Relaxed structures: F-43m NbRuSb(100) on P4/nmm TmOI(001)

4 cells of NbRuSb(100) on 5 of TmOI(001), with [01-1] along [120]; the film is strained by −0.9% and −0.9% in the plane and +1.0% along its normal. The learned potential PET-MAD placed the film on the substrate, for up to three pairs of terminations. DFT then relaxed up to 6 Å on each side of the interface, with the rest of the substrate held and the rest of the film rigid, and the same atoms of each slab alone.

The interface (20 I, 32 Nb, 20 O, 32 Ru, 32 Sb and 20 Tm atoms), relaxed in r2SCAN+rVV10:
156
Lattice="3.8527 7.7054 0 -7.7054 3.8527 0 0 0 56" pbc="T T F"
I -5.78 3.851 7.037
I -1.927 3.851 7.037
I 1.925 3.851 7.037
I -1.927 7.704 7.037
I 1.925 7.704 7.037
Tm 0.001 1.924 8.957
Tm -3.852 5.777 8.957
Tm 0.001 5.777 8.957
Tm -3.852 9.63 8.957
Tm 0.001 9.63 8.957
O -1.926 1.925 10.073
O -7.704 3.851 10.073
O -3.851 3.851 10.073
O 0.001 3.851 10.073
O -5.778 5.777 10.073
O -1.926 5.777 10.073
O 1.927 5.778 10.073
O -3.851 7.704 10.073
O 0.001 7.704 10.073
O -1.926 9.63 10.073
Tm -5.779 3.853 11.185
Tm -1.926 3.853 11.185
Tm 1.926 3.853 11.185
Tm -1.926 7.705 11.185
Tm 1.926 7.705 11.185
I -3.853 1.926 13.077
I 0 1.926 13.077
I -3.853 5.779 13.077
I 0 5.779 13.077
I -3.853 9.632 13.077
I -5.779 3.853 16.314
I -1.926 3.853 16.314
I 1.926 3.853 16.314
I -1.926 7.705 16.314
I 1.926 7.705 16.314
Tm -3.83 1.931 18.191
Tm 0.024 1.944 18.212
Tm -3.833 5.791 18.193
Tm 0.031 5.782 18.209
Tm -3.828 9.646 18.195
O -3.829 3.864 19.224
O -1.896 5.792 19.25
O -3.833 7.716 19.237
O -1.902 9.64 19.242
O -1.908 1.942 19.263
O -7.679 3.869 19.271
O 0.027 3.864 19.291
O -5.763 5.788 19.265
O 1.962 5.784 19.266
O 0.026 7.709 19.265
Tm -5.738 3.859 20.315
Tm -1.92 3.876 20.311
Tm -5.739 7.708 20.332
Tm -1.916 7.717 20.305
Tm 1.954 7.716 20.304
I -3.832 2.035 22.132
I -3.809 5.775 22.13
I 0.137 5.884 22.229
I -3.762 9.548 22.176
I -0.053 1.89 22.267
Ru 0.148 3.962 24.312
Ru -1.793 9.724 24.272
Sb -1.936 4.98 25.53
Sb -5.486 6.76 25.521
Nb -0.813 2.082 25.647
Nb -4.723 3.933 25.649
Sb 0.268 8.699 25.581
Sb -3.838 10.745 25.588
Nb 1.102 5.797 25.657
Nb -2.7 7.802 25.673
Ru -2.714 2.981 27.169
Ru -6.585 4.894 27.172
Ru -0.828 6.844 27.177
Ru -4.691 8.747 27.177
Sb -0.807 2.013 28.724
Sb -4.659 3.936 28.72
Nb -1.782 4.908 28.697
Sb 1.106 5.87 28.726
Nb -5.625 6.823 28.697
Sb -2.748 7.798 28.729
Nb 0.159 8.757 28.702
Nb -3.711 10.682 28.704
Ru 0.15 3.942 30.26
Ru -3.702 5.868 30.26
Ru 2.077 7.794 30.26
Ru -1.776 9.721 30.26
Nb -0.813 2.017 31.813
Nb -4.666 3.943 31.813
Sb -1.778 4.904 31.813
Nb 1.113 5.87 31.813
Sb -5.631 6.83 31.813
Nb -2.739 7.796 31.813
Sb 0.148 8.757 31.813
Sb -3.704 10.683 31.813
Ru -2.739 2.978 33.366
Ru -6.592 4.905 33.366
Ru -0.813 6.831 33.366
Ru -4.665 8.758 33.366
Sb -0.815 2.014 34.919
Sb -4.668 3.941 34.919
Nb -1.776 4.907 34.92
Sb 1.112 5.867 34.919
Nb -5.629 6.833 34.92
Sb -2.741 7.793 34.919
Nb 0.15 8.759 34.92
Nb -3.703 10.686 34.92
Ru 0.15 3.942 36.472
Ru -3.702 5.868 36.472
Ru 2.077 7.794 36.472
Ru -1.776 9.721 36.472
Nb -0.813 2.017 38.026
Nb -4.666 3.943 38.026
Sb -1.778 4.904 38.025
Nb 1.113 5.87 38.026
Sb -5.631 6.83 38.025
Nb -2.739 7.796 38.026
Sb 0.148 8.757 38.025
Sb -3.704 10.683 38.025
Ru -2.739 2.978 39.579
Ru -6.592 4.905 39.579
Ru -0.813 6.831 39.579
Ru -4.665 8.758 39.579
Sb -0.815 2.014 41.132
Sb -4.668 3.941 41.132
Nb -1.776 4.907 41.133
Sb 1.112 5.867 41.132
Nb -5.629 6.833 41.133
Sb -2.741 7.793 41.132
Nb 0.15 8.759 41.133
Nb -3.703 10.686 41.133
Ru 0.15 3.942 42.685
Ru -3.702 5.868 42.685
Ru 2.077 7.794 42.685
Ru -1.776 9.721 42.685
Nb -0.807 2.032 44.249
Nb -4.671 3.934 44.25
Sb -1.783 4.912 44.2
Nb 1.108 5.861 44.25
Sb -5.622 6.831 44.199
Nb -2.733 7.811 44.249
Sb 0.157 8.757 44.199
Sb -3.709 10.691 44.2
Ru -2.741 2.983 45.764
Ru -6.593 4.908 45.764
Ru -0.813 6.835 45.764
Ru -4.667 8.762 45.764
Nb -1.913 4.979 47.204
Nb -5.496 6.768 47.2
Nb 0.283 8.694 47.2
Nb -3.84 10.758 47.204
Sb -0.704 2.243 47.489
Sb -4.78 3.72 47.495
Sb 0.999 5.646 47.495
Sb -2.631 8.021 47.489
Ru -3.706 5.87 48.539
Ru 2.073 7.796 48.539

The strained slab of F-43m NbRuSb(100) alone (32 Nb, 32 Ru and 32 Sb atoms), relaxed in r2SCAN+rVV10:
96
Lattice="3.8527 7.7054 0 -7.7054 3.8527 0 0 0 38.4" pbc="T T F"
Ru 0.541 4.394 7.123
Ru -1.385 10.174 7.123
Sb -1.598 5.46 8.206
Sb -5.028 7.175 8.206
Sb 0.751 9.101 8.206
Sb -3.525 11.239 8.206
Nb -0.367 2.579 8.437
Nb -4.334 4.276 8.437
Nb 1.445 6.203 8.437
Nb -2.293 8.358 8.437
Ru -2.349 3.428 9.911
Ru -6.204 5.355 9.911
Ru -0.425 7.281 9.911
Ru -4.276 9.207 9.911
Nb -1.394 5.358 11.411
Nb -5.233 7.277 11.411
Nb 0.546 9.204 11.411
Nb -3.32 11.137 11.411
Sb -0.425 2.463 11.466
Sb -4.276 4.393 11.466
Sb 1.503 6.319 11.466
Sb -2.351 8.242 11.466
Ru 0.54 4.391 12.987
Ru -3.313 6.317 12.987
Ru 2.466 8.243 12.987
Ru -1.387 10.17 12.987
Nb -0.424 2.466 14.541
Nb -4.277 4.392 14.541
Sb -1.389 5.353 14.54
Nb 1.503 6.319 14.541
Sb -5.242 7.279 14.54
Nb -2.35 8.245 14.541
Sb 0.538 9.206 14.54
Sb -3.315 11.132 14.54
Ru -2.35 3.427 16.093
Ru -6.203 5.354 16.093
Ru -0.424 7.28 16.093
Ru -4.276 9.207 16.093
Sb -0.426 2.463 17.647
Sb -4.278 4.39 17.647
Nb -1.387 5.356 17.647
Sb 1.501 6.316 17.647
Nb -5.24 7.282 17.647
Sb -2.352 8.242 17.647
Nb 0.539 9.208 17.647
Nb -3.313 11.135 17.647
Ru 0.54 4.391 19.2
Ru -3.313 6.317 19.2
Ru 2.466 8.243 19.2
Ru -1.387 10.17 19.2
Nb -0.424 2.466 20.754
Nb -4.277 4.392 20.754
Sb -1.389 5.353 20.753
Nb 1.503 6.319 20.754
Sb -5.242 7.279 20.753
Nb -2.35 8.245 20.754
Sb 0.538 9.206 20.753
Sb -3.315 11.132 20.753
Ru -2.35 3.427 22.306
Ru -6.203 5.354 22.306
Ru -0.424 7.28 22.306
Ru -4.276 9.207 22.306
Sb -0.426 2.463 23.859
Sb -4.278 4.39 23.859
Nb -1.387 5.356 23.86
Sb 1.501 6.316 23.859
Nb -5.24 7.282 23.86
Sb -2.352 8.242 23.859
Nb 0.539 9.208 23.86
Nb -3.313 11.135 23.86
Ru 0.54 4.391 25.413
Ru -3.313 6.317 25.413
Ru 2.466 8.243 25.413
Ru -1.387 10.17 25.413
Sb -1.394 5.361 26.928
Sb -5.233 7.28 26.927
Sb 0.546 9.206 26.927
Sb -3.32 11.14 26.928
Nb -0.418 2.481 26.977
Nb -4.282 4.383 26.977
Nb 1.497 6.31 26.977
Nb -2.344 8.26 26.977
Ru -2.351 3.432 28.491
Ru -6.203 5.357 28.491
Ru -0.424 7.284 28.491
Ru -4.278 9.211 28.491
Nb -1.524 5.428 29.932
Nb -5.106 7.217 29.928
Nb 0.673 9.143 29.928
Nb -3.451 11.207 29.932
Sb -0.315 2.692 30.216
Sb -4.391 4.169 30.223
Sb 1.388 6.095 30.223
Sb -2.242 8.47 30.216
Ru -3.317 6.319 31.267
Ru 2.463 8.245 31.267
